Relaxed structures: R-3m Ba3P2O8(0001) on 4H SiC(11-20)

2 cells of Ba3P2O8(0001) on 1 of SiC(11-20), with [1-210] along [1-100]; the film is strained by +4.2% and −4.5% in the plane and +0.6% along its normal. The learned potential PET-MAD placed the film on the substrate, for up to three pairs of terminations. DFT then relaxed up to 6 Å on each side of the interface, with the rest of the substrate held and the rest of the film rigid, and the same atoms of each slab alone.

The interface (18 Ba, 48 C, 48 O, 12 P and 48 Si atoms), relaxed in r2SCAN+rVV10:
174
Lattice="5.3243 0 0 0 10.0628 0 0 0 51.84" pbc="T T F"
C 2.645 1.851 6.636
C 2.679 6.88 6.64
C 0.902 4.351 6.718
C 4.418 9.383 6.719
Si 2.85 0.123 6.878
Si 1.081 2.62 6.905
Si 2.468 5.153 6.881
Si 4.242 7.652 6.907
Si 3.545 2.509 8.127
Si 1.777 7.544 8.128
C 5.302 1.866 8.174
C 3.55 4.388 8.171
Si 5.302 5.022 8.153
C 0.02 6.898 8.174
C 1.769 9.423 8.171
Si 0.018 10.053 8.155
C 2.665 1.886 9.712
Si 0.885 2.518 9.742
C 0.871 4.41 9.724
Si 2.649 5.029 9.738
C 2.658 6.919 9.711
Si 4.438 7.549 9.743
C 4.45 9.441 9.727
Si 2.672 10.06 9.739
C 5.322 1.882 11.263
Si 3.547 2.513 11.256
C 3.547 4.406 11.26
Si 5.322 5.027 11.262
C 0.002 6.913 11.263
Si 1.776 7.545 11.256
C 1.777 9.437 11.26
Si 0.002 10.059 11.263
C 2.662 1.884 12.797
Si 0.887 2.515 12.797
C 0.887 4.407 12.797
Si 2.662 5.03 12.797
C 2.662 6.916 12.797
Si 4.437 7.546 12.797
C 4.437 9.438 12.797
Si 2.662 10.062 12.797
C 0 1.884 14.334
Si 3.549 2.515 14.334
C 3.549 4.407 14.334
Si 0 5.03 14.334
C 0 6.916 14.334
Si 1.775 7.546 14.334
C 1.775 9.438 14.334
Si 0 10.062 14.334
C 2.662 1.884 15.871
Si 0.887 2.515 15.871
C 0.887 4.407 15.871
Si 2.662 5.03 15.871
C 2.662 6.916 15.871
Si 4.437 7.546 15.871
C 4.437 9.438 15.871
Si 2.662 10.062 15.871
C 0 1.884 17.408
Si 3.549 2.515 17.408
C 3.549 4.407 17.408
Si 0 5.03 17.408
C 0 6.916 17.408
Si 1.775 7.546 17.408
C 1.775 9.438 17.408
Si 0 10.062 17.408
C 2.659 1.882 18.939
Si 0.885 2.514 18.95
Si 2.663 5.027 18.947
C 2.665 6.913 18.939
Si 4.439 7.545 18.949
Si 2.661 10.059 18.947
C 0.886 4.408 18.961
C 4.438 9.439 18.96
C 0.008 1.888 20.485
Si 3.557 2.519 20.459
C 3.544 4.408 20.475
Si -0.001 5.029 20.515
C 5.316 6.919 20.485
Si 1.767 7.551 20.459
C 1.78 9.44 20.476
Si 0 10.06 20.514
C 2.653 1.859 22.017
C 2.671 6.891 22.017
Si 0.894 2.506 22.055
C 0.904 4.39 22.084
Si 2.663 5.008 22.053
Si 4.429 7.538 22.055
C 4.42 9.422 22.084
Si 2.661 10.039 22.053
Si 3.776 2.633 23.259
Si 1.547 7.664 23.259
C 0.014 1.842 23.538
C 3.609 4.357 23.48
C 5.31 6.873 23.538
C 1.714 9.388 23.48
Si 0.041 0.034 23.583
Si 5.282 5.066 23.583
O 0.51 4.679 25.233
O 4.813 9.71 25.233
Ba 1.449 2.099 25.848
Ba 3.873 7.131 25.847
O 2.754 4.76 26.36
O 2.569 9.79 26.36
P 4.016 0.174 26.509
P 1.307 5.206 26.509
O 4.158 1.693 26.587
O 1.164 6.724 26.587
O 0.737 4.492 27.743
O 4.586 9.524 27.743
Ba 3.779 3.558 28.445
Ba 1.543 8.589 28.445
O 1.598 1.634 28.606
O 3.724 6.666 28.606
P 1.363 1.72 30.108
P 3.959 6.751 30.108
O 0.042 2.425 30.494
O 5.279 7.456 30.495
O 1.337 0.259 30.671
O 2.538 2.506 30.748
O 3.984 5.29 30.671
O 2.783 7.537 30.748
Ba 3.992 0.03 31.166
Ba 1.33 5.061 31.166
Ba 3.99 3.352 32.915
Ba 1.328 8.383 32.915
O 0.08 0.942 33.426
O 2.574 0.937 33.426
O 2.742 5.974 33.426
O 5.236 5.969 33.426
O 1.331 3.143 33.517
O 3.993 8.174 33.517
P 1.329 1.658 33.987
P 3.991 6.689 33.987
Ba 3.989 0.013 35.543
O 1.33 1.6 35.521
Ba 1.327 5.044 35.543
O 3.992 6.632 35.521
O 3.994 3.466 35.566
O 1.331 8.497 35.566
P 3.991 3.403 37.1
P 1.329 8.434 37.1
O 3.994 1.917 37.566
O 1.331 6.948 37.566
O 2.742 4.116 37.661
O 5.237 4.123 37.663
O 0.079 9.147 37.661
O 2.574 9.155 37.663
Ba 1.33 1.707 38.174
Ba 3.992 6.739 38.174
Ba 1.328 5.029 39.923
Ba 3.99 10.06 39.923
O 2.742 2.619 40.435
O 5.236 2.615 40.434
O 2.574 7.646 40.434
O 0.08 7.651 40.435
O 3.993 4.82 40.526
O 1.331 9.851 40.526
P 3.991 3.334 40.987
P 1.329 8.365 40.987
O 3.989 0.145 42.545
O 3.993 3.277 42.526
O 1.327 5.177 42.545
O 1.331 8.308 42.526
Ba 1.327 1.646 42.579
Ba 3.989 6.678 42.579
P 3.989 0.029 44.084
P 1.327 5.061 44.084
O 1.327 3.568 44.517
O 3.99 8.6 44.517
O 2.738 0.708 44.674
O 5.239 0.711 44.671
O 0.076 5.739 44.674
O 2.577 5.742 44.671
Ba 3.99 3.325 45.058
Ba 1.328 8.357 45.058

The strained slab of R-3m Ba3P2O8(0001) alone (18 Ba, 48 O and 12 P atoms), relaxed in r2SCAN+rVV10:
78
Lattice="5.3243 0 0 0 10.0628 0 0 0 33.6" pbc="T T F"
Ba 1.331 1.798 7.294
Ba 3.993 6.83 7.294
O 0.079 4.408 7.652
O 2.58 4.406 7.651
O 2.741 9.44 7.652
O 5.242 9.438 7.651
O 3.993 1.548 7.818
O 1.331 6.58 7.818
P 3.992 0.054 8.244
P 1.33 5.085 8.244
O 1.332 1.842 9.817
Ba 3.992 3.475 9.761
O 1.331 4.961 9.782
O 3.994 6.873 9.817
Ba 1.33 8.507 9.761
O 3.993 9.992 9.782
P 1.331 1.781 11.358
P 3.993 6.812 11.358
O 1.331 0.298 11.82
O 3.993 5.329 11.82
O 0.075 2.491 11.906
O 2.585 2.491 11.907
O 2.737 7.522 11.906
O 5.248 7.523 11.907
Ba 3.994 0.043 12.42
Ba 1.331 5.074 12.42
Ba 3.991 3.365 14.169
Ba 1.329 8.396 14.169
O 0.082 0.955 14.68
O 2.576 0.95 14.68
O 2.744 5.987 14.68
O 5.238 5.982 14.68
O 1.332 3.156 14.772
O 3.994 8.187 14.772
P 1.33 1.671 15.242
P 3.992 6.702 15.242
Ba 3.99 0.025 16.798
O 1.331 1.613 16.775
O 3.995 3.479 16.821
Ba 1.328 5.057 16.798
O 3.993 6.645 16.775
O 1.333 8.51 16.821
P 3.993 3.416 18.354
P 1.331 8.447 18.354
O 3.995 1.93 18.82
O 1.333 6.961 18.82
O 2.743 4.129 18.915
O 5.238 4.136 18.917
O 0.081 9.16 18.915
O 2.576 9.168 18.917
Ba 1.331 1.72 19.428
Ba 3.994 6.752 19.428
Ba 3.991 0.011 21.178
Ba 1.329 5.042 21.178
O 2.744 2.632 21.689
O 5.238 2.628 21.689
O 0.082 7.664 21.689
O 2.576 7.659 21.689
O 3.994 4.833 21.78
O 1.332 9.864 21.78
P 3.992 3.347 22.242
P 1.33 8.378 22.242
O 3.99 0.158 23.799
Ba 1.328 1.659 23.833
O 3.994 3.29 23.78
O 1.328 5.19 23.799
Ba 3.99 6.691 23.833
O 1.332 8.321 23.78
P 3.99 0.042 25.339
P 1.328 5.074 25.339
O 1.329 3.581 25.771
O 3.991 8.613 25.771
O 2.739 0.721 25.928
O 5.24 0.724 25.925
O 0.077 5.752 25.928
O 2.578 5.755 25.925
Ba 3.992 3.339 26.312
Ba 1.329 8.37 26.312
